Relaxed structures from a DFT study of the gas-phase oxidative addition Ru(cymene) + HCl → RuH(cymene)Cl; cymene: p-cymene

They can include metastable forms and fragments. Learned potentials proposed many of the starting structures.

A free molecule (10 C, 1 Cl, 15 H and 1 Ru atoms, singlet), relaxed in ωB97X-D3(BJ):
27
pbc="F F F"
Ru -0.331 0.456 1.637
C -1.792 -2.436 2.3
H -2.724 -2.005 2.691
H -1.115 -2.616 3.147
H -2.024 -3.406 1.831
C -1.153 -1.514 1.298
C -1.904 -0.554 0.578
H -2.97 -0.434 0.774
C -1.231 0.383 -0.259
H -1.805 1.205 -0.694
C 0.17 0.266 -0.587
C 0.784 1.276 -1.535
H 0.266 2.23 -1.333
C 2.277 1.505 -1.296
H 2.87 0.612 -1.556
H 2.635 2.329 -1.932
H 2.469 1.769 -0.245
C 0.491 0.867 -2.986
H 0.863 1.631 -3.686
H 0.988 -0.088 -3.226
H -0.589 0.739 -3.162
C 0.903 -0.697 0.101
H 1.988 -0.742 0.004
C 0.264 -1.492 1.115
H 0.882 -2.136 1.747
Cl 1.049 2.122 2.362
H -1.26 0.729 2.913

The reactants' complex (10 C, 1 Cl, 15 H and 1 Ru atoms, triplet), relaxed in ωB97X-D3(BJ):
27
pbc="F F F"
Ru -1.416 0.847 0.329
C -0.951 2.883 -2.348
H -1.995 2.815 -2.689
H -0.843 3.807 -1.759
H -0.308 2.972 -3.24
C -0.569 1.675 -1.53
C -1.163 0.4 -1.782
H -1.937 0.31 -2.548
C -0.779 -0.749 -1.03
H -1.255 -1.712 -1.23
C 0.217 -0.658 -0.011
C 0.642 -1.898 0.757
H -0.14 -2.657 0.584
C 0.73 -1.665 2.268
H 0.962 -2.606 2.793
H 1.525 -0.944 2.522
H -0.222 -1.273 2.659
C 1.964 -2.445 0.199
H 1.885 -2.644 -0.881
H 2.25 -3.382 0.704
H 2.778 -1.716 0.347
C 0.824 0.609 0.219
H 1.579 0.715 1.001
C 0.437 1.759 -0.522
H 0.906 2.723 -0.31
Cl -1.924 1.36 2.69
H -3.2 1.473 2.809
